Relaxed structures from a DFT study of interstitial Ni at the threading mixed (a+c) dislocation in GaN (P63mc)

They can include metastable forms and reference structures, such as a clean host or a free molecule. Learned potentials proposed many of the starting structures, and made any amorphous part.

The defect in the dipole's cell (Ga336N336Ni, charge -1, net moment 1 μB), relaxed in r2SCAN:
673
Lattice="19.2073 -19.3712 2.4399 18.9034 19.3712 -3.2153 0 0 10.3674" pbc="T T T"
N 21.727 9.212 -1.761
N 17.019 11.97 -1.796
N 23.363 11.991 -1.769
N 20.212 11.975 -1.712
N 15.759 14.81 -1.615
N 18.853 14.759 -1.569
N 21.985 14.758 -1.589
Ga 28.045 7.447 -1.513
Ga 13.723 10.124 -1.543
Ga 15.311 7.275 -1.372
Ga 26.46 10.16 -1.366
N 20.674 17.539 -1.364
N 17.512 17.575 -1.321
Ga 24.917 7.423 -1.206
Ga 16.923 10.101 -1.235
Ga 23.314 10.155 -1.164
Ga 15.421 12.933 -1.212
Ga 24.959 12.914 -1.164
Ga 26.617 4.717 -1.149
Ga 18.557 7.342 -1.131
Ga 21.762 7.386 -1.084
Ga 20.136 10.125 -1.119
Ga 18.625 12.891 -1.06
Ga 23.499 4.654 -0.962
Ga 21.807 12.903 -1.049
Ga 20.328 4.612 -0.928
Ga 20.441 15.673 -0.866
Ga 28.581 2.084 -0.837
Ga 17.317 15.691 -0.849
Ga 19.12 1.826 -0.652
Ga 22.273 1.872 -0.676
Ga 25.42 1.936 -0.75
Ga 35.371 1 -0.552
Ga 32.199 1.249 -0.582
Ga 19.13 18.459 -0.631
Ga 30.292 -0.523 -0.539
N 32.57 4.78 -0.364
N 7.083 4.638 -0.277
Ga 12.845 0.541 -0.133
Ga 34.168 3.779 -0.09
N 10.359 4.573 -0.11
N 8.856 7.38 -0.078
Ga 9.887 0.844 0.038
Ga 3.587 0.924 0.088
Ga 6.745 0.916 0.059
N 10.514 10.159 0.06
N 12.124 7.306 0.221
Ga 16.771 -3.799 0.296
Ga 5.45 3.698 0.277
Ga 8.659 3.667 0.337
N 29.554 4.799 0.257
N 13.733 4.396 0.413
Ga 7.207 6.467 0.447
N 27.983 7.471 0.427
N 13.763 10.106 0.433
Ga 11.93 3.576 0.561
Ga 10.427 6.412 0.637
N 15.344 7.257 0.602
N 26.413 10.184 0.578
N 12.202 -4.774 0.725
Ga 31.185 4.076 0.72
N 24.894 7.42 0.74
N 16.938 10.11 0.732
Ga 15.392 -6.589 0.824
N 26.591 4.693 0.793
N 18.572 7.326 0.832
N 20.131 10.132 0.838
N 23.29 10.167 0.786
N 24.91 12.948 0.784
N 15.416 12.954 0.758
N 10.648 -7.44 0.886
Ga 31.445 -6.397 0.87
N 17.121 4.497 0.918
Ga 29.607 6.602 0.88
N 21.762 7.377 0.87
Ga 12.086 9.192 0.862
N 18.607 12.914 0.902
N 21.774 12.929 0.905
N 31.917 -4.515 0.982
N 20.35 4.583 1.031
N 23.509 4.631 0.989
Ga 13.678 6.284 1.024
N 28.636 2.007 1.115
Ga 28.024 9.271 1.061
Ga 13.767 11.954 1.125
N 17.213 15.722 1.109
N 20.376 15.709 1.089
N 7.564 -7.39 1.246
Ga 13.842 -4.059 1.181
N 33.572 -1.647 1.168
N 25.454 1.896 1.207
Ga 15.302 9.141 1.215
Ga 12.279 -6.586 1.334
N 9.238 -4.669 1.276
N 15.991 1.643 1.334
N 19.143 1.783 1.306
N 22.299 1.842 1.28
Ga 26.505 6.531 1.303
Ga 24.888 9.247 1.347
N 19.075 18.496 1.322
N 30.303 -0.546 1.385
N 35.385 1.036 1.406
N 32.244 1.309 1.358
Ga 28.193 3.833 1.383
Ga 16.96 6.388 1.408
Ga 18.527 9.191 1.431
Ga 16.968 11.969 1.421
Ga 10.697 -9.243 1.5
N 6.19 -4.61 1.519
Ga 33.471 -3.553 1.525
N 24.177 -0.91 1.543
N 27.285 -0.799 1.487
Ga 20.192 6.448 1.547
Ga 23.372 6.482 1.51
Ga 21.729 9.222 1.47
Ga 20.185 11.97 1.516
Ga 23.36 11.989 1.466
N 11.202 -1.986 1.563
N 21.035 -0.958 1.609
Ga 15.577 3.518 1.565
Ga 25.123 3.745 1.648
Ga 21.945 14.744 1.645
Ga 15.541 14.786 1.617
N 8.072 -1.849 1.699
N 14.747 -1.366 1.688
N 17.872 -1.052 1.694
Ga 18.796 3.652 1.725
Ga 21.984 3.702 1.741
Ga 18.772 14.737 1.664
Ga 9.175 -6.506 1.788
N 26.095 -3.664 1.827
N 29.201 -3.48 1.765
N 4.924 -1.83 1.794
N 12.823 0.571 1.797
N 34.143 3.858 1.844
Ga 10.839 -3.824 1.853
N 22.953 -3.707 1.864
Ga 35.198 -0.837 1.883
Ga 32.113 -0.629 1.943
Ga 27.114 1.059 1.919
Ga 17.466 17.536 1.9
Ga 20.635 17.516 1.863
N 19.828 -3.747 1.977
N 3.612 0.946 2.043
N 6.768 0.942 2.013
N 9.9 0.884 1.989
Ga 20.779 0.914 2.036
Ga 23.936 0.958 1.981
Ga 30.343 1.422 1.993
N 23.075 -14.724 2.136
N 21.599 -6.492 2.142
N 24.787 -6.468 2.09
Ga 17.648 0.835 2.078
N 19.909 -14.719 2.214
N 24.824 -11.973 2.24
N 23.256 -9.233 2.227
N 28.043 -6.429 2.202
N 16.746 -3.881 2.232
Ga 7.788 -3.707 2.151
Ga 25.819 -1.784 2.249
Ga 28.958 -1.66 2.174
Ga 14.645 0.58 2.236
Ga 33.848 2.002 2.169
N 5.473 3.719 2.235
N 21.628 -11.983 2.266
N 20.083 -9.252 2.341
N 26.476 -9.21 2.275
N 18.457 -6.541 2.348
Ga 4.673 -3.69 2.291
Ga 22.668 -1.836 2.31
N 8.689 3.7 2.3
N 16.786 -14.661 2.41
N 18.472 -11.973 2.437
Ga 19.521 -1.882 2.399
Ga 12.873 -1.396 2.399
Ga 9.713 -1 2.393
N 7.224 6.479 2.407
Ga 27.805 -4.494 2.548
Ga 16.372 -2.035 2.513
Ga 3.38 -0.918 2.536
Ga 6.54 -0.926 2.475
N 11.962 3.599 2.518
N 31.07 3.772 2.533
Ga 19.633 -18.444 2.584
N 16.931 -9.26 2.613
Ga 21.441 -4.626 2.634
Ga 24.582 -4.588 2.564
N 10.462 6.427 2.604
Ga 11.563 1.705 2.715
Ga 8.392 1.822 2.736
Ga 5.225 1.854 2.735
Ga 21.485 -15.68 2.75
N 15.335 -11.94 2.759
Ga 23.219 -7.375 2.79
Ga 26.427 -7.324 2.817
N 15.332 -6.562 2.762
N 31.387 -6.527 2.806
Ga 18.361 -4.687 2.829
Ga 2.063 1.851 2.775
N 29.545 6.542 2.817
N 12.115 9.189 2.839
Ga 18.347 -15.669 2.873
Ga 23.223 -12.905 2.852
Ga 21.69 -10.154 2.92
Ga 24.867 -10.124 2.881
Ga 20.074 -7.414 2.922
Ga 7.1 4.614 2.947
Ga 32.675 4.683 2.884
Ga 20.063 -12.918 2.95
Ga 28.073 -10.127 3.004
N 13.786 -9.242 3.011
N 13.719 -3.776 2.998
N 13.737 6.294 3.003
N 27.974 9.243 3.002
Ga 18.547 -10.167 3.112
Ga 29.649 -7.332 3.104
Ga 10.361 4.535 3.103
Ga 8.839 7.37 3.144
N 13.759 12.032 3.075
Ga 16.938 -12.89 3.191
N 12.205 -11.897 3.201
Ga 16.96 -7.444 3.222
Ga 31.559 -4.597 3.239
N 26.45 6.49 3.246
N 15.324 9.159 3.186
N 12.214 -6.527 3.273
Ga 15.306 -4.724 3.318
N 28.097 3.744 3.321
N 24.859 9.232 3.292
Ga 10.455 10.155 3.298
Ga 15.411 -10.148 3.448
N 10.64 -9.208 3.441
N 16.984 6.376 3.373
Ga 12.08 7.299 3.43
N 18.538 9.194 3.391
N 21.722 9.215 3.423
N 16.977 11.999 3.39
N 23.355 11.993 3.416
N 33.261 -3.548 3.454
N 15.533 3.521 3.51
Ga 29.697 4.743 3.502
N 20.182 6.428 3.503
N 23.338 6.453 3.46
N 20.193 11.983 3.473
Ga 13.831 -12.807 3.603
N 25.06 3.693 3.594
Ga 13.761 4.421 3.646
N 18.779 14.766 3.62
N 21.958 14.761 3.597
N 15.515 14.863 3.596
Ga 13.838 -7.449 3.668
N 9.112 -6.463 3.731
N 18.759 3.623 3.684
N 21.936 3.662 3.694
Ga 28.044 7.447 3.671
Ga 13.687 10.149 3.661
N 10.738 -3.737 3.788
N 35.128 -0.828 3.831
Ga 15.303 7.286 3.815
Ga 26.458 10.16 3.818
N 20.659 17.539 3.818
Ga 12.267 -10.112 3.871
N 32.104 -0.627 3.88
N 23.875 0.909 3.937
N 27.058 1 3.876
N 30.287 1.321 3.932
Ga 16.906 10.117 3.947
N 17.486 17.575 3.856
Ga 12.351 -4.729 3.972
N 17.599 0.792 4.028
N 20.725 0.866 3.989
Ga 26.618 4.713 4.034
Ga 24.916 7.422 3.977
Ga 23.311 10.156 4.02
Ga 24.954 12.914 4.02
Ga 15.359 12.953 3.977
Ga 10.713 -7.42 4.132
N 7.716 -3.656 4.096
N 28.913 -1.727 4.133
N 33.842 2.072 4.117
Ga 17.079 4.555 4.131
Ga 18.552 7.349 4.052
Ga 21.76 7.388 4.1
Ga 20.128 10.13 4.065
Ga 18.6 12.895 4.131
Ga 21.797 12.905 4.136
N 4.61 -3.648 4.241
N 25.763 -1.837 4.205
N 14.606 0.551 4.168
Ga 23.501 4.651 4.222
N 22.61 -1.887 4.264
N 12.816 -1.322 4.334
Ga 28.589 2.073 4.349
Ga 20.327 4.614 4.255
Ga 17.213 15.7 4.313
Ga 20.404 15.674 4.315
N 19.465 -1.938 4.352
Ga 33.479 -1.793 4.391
N 6.479 -0.879 4.43
N 9.652 -0.946 4.352
Ga 25.431 1.922 4.433
N 19.653 -18.416 4.54
Ga 7.588 -7.389 4.488
Ga 9.265 -4.693 4.521
N 24.53 -4.634 4.519
N 27.709 -4.588 4.511
N 16.366 -2.116 4.462
N 3.323 -0.877 4.489
Ga 19.12 1.827 4.532
Ga 22.276 1.871 4.507
N 21.379 -4.672 4.584
Ga 30.297 -0.559 4.641
Ga 35.345 0.966 4.624
Ga 32.201 1.219 4.596
Ga 15.972 1.721 4.556
Ga 19.113 18.454 4.552
N 21.5 -15.66 4.703
N 23.182 -7.399 4.745
Ga 27.293 -0.794 4.715
N 11.499 1.791 4.673
N 2.012 1.89 4.728
N 5.18 1.895 4.69
N 8.352 1.871 4.692
N 18.351 -15.64 4.822
N 23.227 -12.894 4.806
N 24.862 -10.131 4.839
N 26.4 -7.363 4.782
N 18.276 -4.748 4.772
Ga 6.177 -4.624 4.757
Ga 11.149 -2.072 4.798
Ga 21.019 -0.921 4.837
Ga 24.168 -0.881 4.774
N 32.574 4.78 4.82
N 20.053 -12.905 4.899
N 21.668 -10.158 4.871
N 20.019 -7.439 4.869
Ga 8.039 -1.881 4.926
Ga 14.721 -1.282 4.927
Ga 17.856 -0.991 4.917
N 7.084 4.643 4.909
N 28.082 -10.144 4.972
Ga 29.229 -3.523 5.046
Ga 4.891 -1.851 5.024
N 16.907 -12.869 5.132
N 18.507 -10.17 5.057
N 29.626 -7.387 5.058
N 30.904 -4.575 5.074
Ga 22.94 -3.675 5.095
Ga 26.096 -3.634 5.05
Ga 12.845 0.542 5.051
Ga 34.166 3.768 5.092
N 10.36 4.579 5.075
N 8.861 7.397 5.112
N 16.886 -7.477 5.164
Ga 19.82 -3.709 5.211
Ga 9.886 0.846 5.222
Ga 6.743 0.917 5.243
Ga 18.114 -17.499 5.302
Ga 24.767 -6.434 5.316
N 15.183 -4.818 5.254
Ga 3.584 0.923 5.272
N 10.521 10.208 5.272
Ga 23.11 -14.75 5.366
N 15.354 -10.165 5.389
Ga 21.598 -6.464 5.374
Ga 27.979 -6.38 5.417
N 29.554 4.803 5.439
N 12.125 7.324 5.405
Ga 19.959 -14.754 5.45
N 13.766 -12.843 5.542
Ga 21.657 -11.992 5.5
Ga 24.833 -11.978 5.466
Ga 23.262 -9.218 5.457
Ga 26.459 -9.195 5.496
Ga 16.77 -3.798 5.48
Ga 5.451 3.7 5.462
Ga 8.66 3.671 5.521
Ga 20.11 -9.243 5.578
N 13.76 -7.485 5.607
Ga 18.48 -6.513 5.589
N 13.732 4.404 5.598
Ga 7.211 6.476 5.633
N 27.983 7.473 5.61
N 13.742 10.179 5.627
Ga 16.857 -14.714 5.651
Ga 18.523 -11.992 5.676
Ga 11.931 3.581 5.746
N 12.204 -10.14 5.81
Ga 31.22 -6.424 5.778
Ga 10.43 6.423 5.821
N 15.336 7.279 5.785
N 26.413 10.184 5.762
Ga 16.98 -9.271 5.855
N 12.199 -4.774 5.909
Ga 31.187 4.082 5.898
N 24.893 7.421 5.923
N 16.935 10.122 5.911
N 15.419 12.992 5.946
Ga 15.401 -11.976 6.001
Ga 15.391 -6.589 6.008
N 26.588 4.698 5.975
N 18.569 7.331 6.014
Ga 12.089 9.218 6.048
N 20.129 10.134 6.021
N 23.289 10.167 5.969
N 24.91 12.947 5.968
N 10.646 -7.44 6.07
N 17.118 4.504 6.101
Ga 29.608 6.605 6.063
N 21.76 7.378 6.053
N 18.605 12.919 6.089
N 21.774 12.929 6.089
N 20.349 4.585 6.214
N 23.506 4.633 6.171
Ga 13.677 6.294 6.208
Ga 28.024 9.272 6.245
Ga 13.843 -9.274 6.254
N 28.633 2.02 6.299
Ga 13.695 12.094 6.262
N 17.247 15.747 6.264
N 20.388 15.713 6.267
Ga 12.274 -11.937 6.445
N 7.56 -7.389 6.43
Ga 13.839 -4.059 6.365
N 33.507 -1.693 6.36
N 25.45 1.902 6.387
Ga 15.288 9.175 6.392
Ga 12.277 -6.586 6.518
N 9.233 -4.668 6.46
N 32.244 1.321 6.536
N 15.991 1.645 6.517
N 19.142 1.785 6.49
N 22.298 1.844 6.463
Ga 26.504 6.535 6.486
Ga 24.887 9.248 6.53
N 19.09 18.503 6.505
N 30.288 -0.51 6.569
N 35.37 1.03 6.581
Ga 28.191 3.844 6.564
Ga 16.955 6.398 6.59
Ga 18.522 9.196 6.613
Ga 16.959 11.974 6.605
Ga 23.36 11.988 6.65
Ga 10.696 -9.243 6.684
N 6.18 -4.609 6.703
N 11.2 -1.986 6.747
N 24.176 -0.906 6.726
N 27.274 -0.785 6.655
Ga 15.578 3.521 6.749
Ga 20.19 6.45 6.73
Ga 23.37 6.484 6.693
Ga 21.727 9.223 6.654
Ga 20.184 11.971 6.699
N 21.034 -0.957 6.793
Ga 25.12 3.75 6.83
Ga 18.789 14.746 6.839
Ga 21.951 14.745 6.826
Ga 15.626 14.798 6.812
Ga 33.197 -3.534 6.904
N 29.167 -3.407 6.949
N 8.069 -1.849 6.882
N 14.747 -1.364 6.872
N 17.872 -1.051 6.877
Ga 18.795 3.655 6.908
Ga 21.983 3.703 6.924
Ga 9.172 -6.506 6.971
Ga 10.836 -3.823 7.037
N 22.957 -3.704 7.048
N 26.105 -3.652 7.008
N 4.917 -1.83 6.978
Ga 35.169 -0.846 7.039
N 12.823 0.572 6.98
N 34.144 3.858 7.027
Ga 20.645 17.518 7.046
Ga 32.093 -0.607 7.124
Ga 27.107 1.072 7.092
Ga 17.489 17.547 7.084
Ni 30.861 -4.369 7.203
N 19.83 -3.747 7.161
N 3.608 0.945 7.227
N 6.767 0.942 7.197
N 9.899 0.885 7.173
Ga 20.778 0.915 7.219
Ga 23.934 0.962 7.164
Ga 30.346 1.455 7.177
N 18.059 -17.46 7.254
N 23.075 -14.724 7.321
N 21.6 -6.491 7.327
N 24.79 -6.463 7.276
Ga 7.782 -3.707 7.335
Ga 17.647 0.836 7.262
N 19.905 -14.723 7.399
N 24.826 -11.969 7.424
N 23.258 -9.231 7.411
N 28.038 -6.39 7.386
N 16.747 -3.881 7.416
Ga 25.816 -1.774 7.432
Ga 28.933 -1.587 7.36
Ga 14.645 0.582 7.419
Ga 33.847 2.004 7.354
N 5.475 3.723 7.419
N 21.627 -11.984 7.451
N 20.083 -9.253 7.525
N 26.48 -9.198 7.459
N 18.458 -6.541 7.532
Ga 4.659 -3.69 7.474
Ga 22.667 -1.834 7.494
N 8.689 3.703 7.484
N 16.783 -14.666 7.593
N 18.472 -11.975 7.621
Ga 19.521 -1.881 7.582
Ga 12.872 -1.395 7.583
Ga 9.711 -0.999 7.577
N 7.234 6.493 7.592
Ga 24.588 -4.583 7.745
Ga 16.372 -2.035 7.696
Ga 3.371 -0.92 7.718
Ga 6.536 -0.926 7.658
N 11.962 3.601 7.702
N 31.068 3.773 7.71
Ga 19.624 -18.449 7.769
N 16.932 -9.261 7.796
N 31.371 -6.325 7.771
Ga 21.444 -4.625 7.818
Ga 27.788 -4.474 7.751
N 10.466 6.434 7.787
Ga 21.483 -15.682 7.934
N 15.337 -11.94 7.943
N 15.333 -6.562 7.946
Ga 11.562 1.706 7.899
Ga 8.391 1.824 7.92
Ga 5.224 1.855 7.918
Ga 23.224 -12.904 8.036
Ga 23.223 -7.372 7.975
Ga 26.439 -7.313 8.004
Ga 18.362 -4.687 8.013
Ga 2.059 1.85 7.958
N 29.547 6.543 8.001
N 12.134 9.193 8.021
Ga 18.341 -15.678 8.056
Ga 20.063 -12.92 8.134
Ga 21.692 -10.154 8.104
Ga 24.872 -10.118 8.065
Ga 20.075 -7.414 8.105
Ga 7.104 4.621 8.13
Ga 32.674 4.682 8.066
Ga 28.083 -10.1 8.197
N 13.787 -9.242 8.194
N 13.72 -3.776 8.182
N 13.739 6.294 8.187
N 27.976 9.243 8.185
Ga 18.547 -10.168 8.296
Ga 29.721 -7.223 8.264
Ga 10.361 4.539 8.286
Ga 8.853 7.392 8.325
N 13.83 11.994 8.255
Ga 16.937 -12.893 8.374
N 12.207 -11.897 8.385
Ga 16.961 -7.444 8.406
N 26.45 6.492 8.43
N 15.351 9.139 8.362
N 12.215 -6.528 8.457
Ga 15.307 -4.724 8.501
N 28.097 3.753 8.503
N 24.862 9.232 8.476
Ga 10.504 10.217 8.461
Ga 15.412 -10.148 8.632
N 10.641 -9.208 8.625
N 16.991 6.369 8.555
N 23.339 6.454 8.643
Ga 12.082 7.302 8.614
N 18.551 9.183 8.574
N 15.533 3.52 8.693
Ga 29.699 4.745 8.686
N 20.186 6.424 8.686
Ga 13.833 -12.807 8.787
N 25.056 3.702 8.776
Ga 13.76 4.419 8.829
Ga 13.838 -7.449 8.851
N 9.113 -6.464 8.914
N 33.337 -3.441 8.856
N 18.76 3.621 8.867
N 21.936 3.662 8.877
N 10.739 -3.738 8.971
N 35.188 -0.771 8.991
Ga 12.268 -10.111 9.054
N 32.11 -0.593 9.063
N 23.871 0.913 9.12
N 27.041 1.027 9.051
N 30.29 1.351 9.12
Ga 12.352 -4.729 9.155
N 17.599 0.792 9.211
N 20.723 0.866 9.172
Ga 10.714 -7.42 9.315
N 7.718 -3.657 9.28
N 28.857 -1.619 9.305
N 33.85 2.082 9.305
Ga 17.081 4.551 9.315
N 4.615 -3.648 9.423
N 22.606 -1.887 9.447
N 25.755 -1.825 9.388
N 14.606 0.55 9.352
Ga 31.562 -3.952 9.55
N 19.464 -1.938 9.536
N 12.817 -1.323 9.517
N 9.653 -0.947 9.535
N 16.366 -2.116 9.646
Ga 33.572 -1.637 9.6
N 6.482 -0.879 9.613
N 19.647 -18.42 9.724
Ga 7.588 -7.39 9.671
Ga 9.267 -4.694 9.704
N 24.54 -4.629 9.7
N 27.736 -4.549 9.706
N 3.329 -0.876 9.671
Ga 15.972 1.721 9.74
N 21.383 -4.672 9.767
N 21.5 -15.66 9.887
N 23.196 -7.394 9.93
Ga 6.179 -4.624 9.94
Ga 27.255 -0.746 9.912
N 11.499 1.789 9.856
N 2.018 1.892 9.911
N 5.182 1.894 9.872
N 8.352 1.869 9.875
N 18.348 -15.643 10.004
N 23.232 -12.891 9.99
N 24.876 -10.121 10.023
N 26.443 -7.34 9.969
N 18.278 -4.748 9.956
Ga 11.15 -2.073 9.982
Ga 21.016 -0.921 10.022
Ga 24.159 -0.878 9.958
N 20.054 -12.905 10.082
N 21.674 -10.156 10.054
N 20.025 -7.438 10.052
Ga 8.041 -1.882 10.11
Ga 14.721 -1.283 10.111
Ga 17.856 -0.991 10.1
N 18.51 -10.169 10.24
N 28.114 -10.102 10.161
Ga 26.095 -3.621 10.245
Ga 29.195 -3.384 10.212
Ga 4.895 -1.851 10.207
N 16.909 -12.869 10.315
N 16.888 -7.478 10.348
N 29.79 -7.238 10.264
Ga 22.944 -3.675 10.279
N 15.184 -4.818 10.437
Ga 19.822 -3.709 10.395
Ga 18.106 -17.504 10.481
Ga 23.111 -14.748 10.55
Ga 24.786 -6.429 10.499
Ga 19.957 -14.756 10.633
Ga 24.839 -11.971 10.65
N 15.355 -10.165 10.572
Ga 23.269 -9.215 10.641
Ga 21.605 -6.464 10.558
Ga 28.04 -6.351 10.606
N 13.766 -12.845 10.726
Ga 21.66 -11.991 10.684
Ga 26.474 -9.179 10.682
Ga 16.858 -14.714 10.834
Ga 20.113 -9.242 10.762
N 13.762 -7.485 10.791
Ga 18.483 -6.513 10.772
Ga 18.524 -11.991 10.86
N 12.205 -10.139 10.993
Ga 16.981 -9.271 11.038
Ga 15.402 -11.977 11.184
Ga 13.845 -9.274 11.438
Ga 12.275 -11.937 11.628
N 18.075 -17.443 12.435
